Relaxed point defects in Cd7ZnTe8 (F-43m)

Each is one defect in a periodic cell, named by the atoms that it adds and removes. Nearby atoms may have rearranged, and its site needn't be the most stable one. Unless it was free, the lattice is the bulk crystal's, which may come from another functional.

One interstitial Cd atom (Cd29Te32Zn4), relaxed in r2SCAN+rVV10 with the lattice free:
65
Lattice="0 0 -12.9669 12.9669 0 0 12.9669 -12.9669 -12.9669" pbc="T T T"
Cd 16.223 -12.945 -22.709
Te 21.089 -11.332 -21.092
Te 14.539 -11.378 -21.045
Zn 12.881 -12.856 -19.567
Cd 19.47 -12.95 -19.473
Cd 9.739 -9.714 -19.452
Cd 16.223 -9.714 -19.478
Te 11.403 -11.378 -17.909
Te 8.075 -8.05 -17.909
Te 17.838 -11.346 -17.841
Te 14.607 -8.082 -17.841
Cd 22.706 -12.945 -16.226
Cd 12.97 -9.714 -16.226
Cd 19.475 -9.714 -16.226
Cd 9.739 -6.483 -16.226
Cd 16.223 -6.428 -16.226
Te 14.607 -11.346 -14.61
Te 17.838 -8.082 -14.61
Te 8.107 -4.846 -14.61
Te 21.042 -11.378 -14.542
Te 11.403 -8.05 -14.542
Te 14.411 -5.042 -14.414
Cd 12.975 -12.95 -12.978
Cd 9.739 -9.714 -12.999
Cd 16.223 -9.714 -12.973
Cd 6.503 -6.478 -12.978
Cd 3.256 -3.231 -13.028
Cd 9.739 -3.231 -12.973
Zn 19.564 -12.856 -12.884
Zn 12.881 -6.573 -12.884
Te 17.906 -11.378 -11.406
Te 11.357 -11.332 -11.359
Te 8.122 -8.097 -11.359
Te 14.539 -8.05 -11.406
Te 11.403 -4.914 -11.406
Te 4.871 -4.846 -11.374
Te 1.64 -1.616 -11.374
Te 8.075 -1.548 -11.406
Cd 12.996 -9.714 -9.742
Cd 19.449 -9.714 -9.742
Cd 9.739 -6.458 -9.742
Cd 16.223 -6.483 -9.742
Cd 6.508 -3.231 -9.742
Cd 12.97 -3.231 -9.742
Cd 9.739 -0.004 -9.742
Te 11.357 -8.097 -8.125
Te 17.906 -8.05 -8.078
Te 8.075 -4.914 -8.078
Te 14.607 -4.846 -8.11
Te 4.871 -1.616 -8.11
Te 11.403 -1.548 -8.078
Zn 6.598 -6.573 -6.601
Cd 12.975 -6.478 -6.506
Cd 3.256 -3.231 -6.456
Cd 9.739 -3.231 -6.511
Te 5.067 -5.042 -5.07
Te 1.444 -1.419 -5.07
Te 11.371 -4.846 -4.874
Te 8.107 -1.616 -4.874
Cd 3.256 -3.231 -3.259
Cd 6.453 -3.231 -3.259
Cd 13.025 -3.231 -3.259
Cd 3.256 -0.033 -3.259
Te 11.371 -1.616 -1.643
Te 5.067 -1.419 -1.447
